Relaxed structures: Pm-3n Mo3Ge(100) on Fm-3m Cu(100)

1 cell of Mo3Ge(100) on 4 of Cu(100), with [001] along [011]; the film is strained by +2.4% and +2.4% in the plane and −1.0% along its normal. The learned potential PET-MAD placed the film on the substrate, for up to three pairs of terminations. DFT then relaxed up to 6 Å on each side of the interface, with the rest of the substrate held and the rest of the film rigid, and the same atoms of each slab alone.

The interface (28 Cu, 5 Ge and 15 Mo atoms), relaxed in r2SCAN+rVV10:
48
Lattice="5.0479 0 0 0 5.0479 0 0 0 38.4" pbc="T T F"
Cu 0 2.523 7.621
Cu 2.524 2.523 7.621
Cu 0 5.047 7.621
Cu 2.524 5.047 7.621
Cu 1.261 1.261 9.339
Cu 3.785 1.261 9.339
Cu 1.261 3.784 9.339
Cu 3.785 3.784 9.339
Cu 0.001 0.001 11.117
Cu 2.525 0.001 11.117
Cu 0.001 2.525 11.117
Cu 2.525 2.525 11.117
Cu 1.262 1.262 12.871
Cu 3.786 1.262 12.871
Cu 1.262 3.786 12.871
Cu 3.786 3.786 12.871
Cu 0 2.528 14.629
Cu 2.524 2.53 14.643
Cu 0 5.044 14.629
Cu 2.524 5.043 14.643
Cu 1.247 1.262 16.4
Cu 3.802 1.263 16.4
Cu 1.241 3.786 16.421
Cu 3.807 3.787 16.421
Cu 2.524 2.534 18.136
Cu 2.525 5.039 18.136
Cu 0.001 0.025 18.258
Cu 0 2.501 18.258
Ge 2.526 1.263 20.215
Mo 1.294 3.787 20.236
Mo 3.756 3.787 20.236
Mo 0.002 1.263 21.093
Ge 0.002 3.787 22.549
Mo 2.526 2.531 22.564
Mo 2.526 5.044 22.564
Mo 0.003 1.263 23.627
Ge 2.526 1.263 24.938
Mo 1.261 3.786 24.936
Mo 3.79 3.788 24.936
Mo 0.002 1.265 26.119
Ge 0.003 3.789 27.33
Mo 2.526 0.032 27.406
Mo 2.526 2.497 27.402
Mo 0.004 1.265 28.587
Mo 1.271 3.797 29.695
Mo 3.782 3.795 29.699
Ge 2.524 1.274 30.14
Mo 5.043 1.237 30.852

The strained slab of Pm-3n Mo3Ge(100) alone (5 Ge and 15 Mo atoms), relaxed in r2SCAN+rVV10:
20
Lattice="5.0479 0 0 0 5.0479 0 0 0 24" pbc="T T F"
Ge 2.524 1.265 6.545
Mo 1.297 3.788 6.811
Mo 3.753 3.79 6.811
Mo 0.001 1.264 7.595
Mo 2.525 0.016 9.024
Mo 2.525 2.514 9.024
Ge 0.001 3.789 9.063
Mo 0.002 1.265 10.133
Ge 2.525 1.265 11.429
Mo 1.26 3.787 11.427
Mo 3.789 3.789 11.428
Mo 0.001 1.266 12.61
Ge 0.002 3.791 13.821
Mo 2.525 0.033 13.897
Mo 2.525 2.498 13.893
Mo 0.003 1.267 15.078
Mo 1.27 3.798 16.186
Mo 3.781 3.796 16.19
Ge 2.522 1.275 16.632
Mo 5.042 1.238 17.343

The interface (28 Cu, 5 Ge and 15 Mo atoms), relaxed in r2SCAN+rVV10:
48
Lattice="5.0479 0 0 0 5.0479 0 0 0 36" pbc="T T F"
Cu 0 2.523 6.538
Cu 2.524 2.523 6.538
Cu 0 5.047 6.538
Cu 2.524 5.047 6.538
Cu 1.261 1.261 8.256
Cu 3.785 1.261 8.256
Cu 1.261 3.784 8.256
Cu 3.785 3.784 8.256
Cu 0.001 0.001 10.033
Cu 2.525 0.001 10.033
Cu 0.001 2.525 10.033
Cu 2.525 2.525 10.033
Cu 1.262 1.262 11.787
Cu 3.786 1.262 11.787
Cu 1.262 3.786 11.787
Cu 3.786 3.786 11.787
Cu 0.003 2.512 13.547
Cu 2.53 2.493 13.521
Cu 0.003 0.014 13.607
Cu 2.522 0.024 13.561
Cu 1.313 3.706 15.236
Cu 3.672 3.739 15.296
Cu 3.815 1.335 15.377
Cu 1.358 1.329 15.466
Cu 0.044 4.855 16.681
Cu 2.758 0.356 17.403
Cu 4.124 2.748 17.615
Cu 1.678 2.988 17.648
Mo 0.431 0.615 18.805
Ge 0.373 3.087 19.807
Mo 2.907 1.755 19.869
Mo 2.914 4.287 19.894
Mo 0.393 0.514 21.12
Ge 2.919 0.508 22.297
Mo 1.661 3.032 22.289
Mo 4.187 3.027 22.296
Mo 0.399 0.496 23.553
Mo 2.921 1.759 24.725
Ge 0.398 3.022 24.724
Mo 2.923 4.287 24.726
Mo 0.401 0.498 26.006
Ge 2.925 0.498 27.052
Mo 1.657 3.022 27.105
Mo 4.185 3.021 27.108
Mo 0.405 0.499 28.536
Mo 2.927 1.796 29.282
Mo 2.93 4.245 29.282
Ge 0.404 3.022 29.49

The strained slab of Pm-3n Mo3Ge(100) alone (5 Ge and 15 Mo atoms), relaxed in r2SCAN+rVV10:
20
Lattice="5.0479 0 0 0 5.0479 0 0 0 24" pbc="T T F"
Mo 0.444 0.484 6.658
Ge 0.403 3.008 7.522
Mo 2.93 1.758 7.781
Mo 2.93 4.259 7.781
Mo 0.41 0.484 8.934
Ge 2.933 0.484 10.145
Mo 1.669 3.008 10.111
Mo 4.201 3.008 10.111
Mo 0.409 0.484 11.4
Mo 2.932 1.744 12.56
Ge 0.41 3.007 12.559
Mo 2.935 4.273 12.561
Mo 0.413 0.484 13.841
Ge 2.937 0.484 14.887
Mo 1.668 3.007 14.94
Mo 4.197 3.006 14.943
Mo 0.416 0.485 16.371
Mo 2.938 1.781 17.117
Mo 2.942 4.231 17.117
Ge 0.415 3.008 17.325
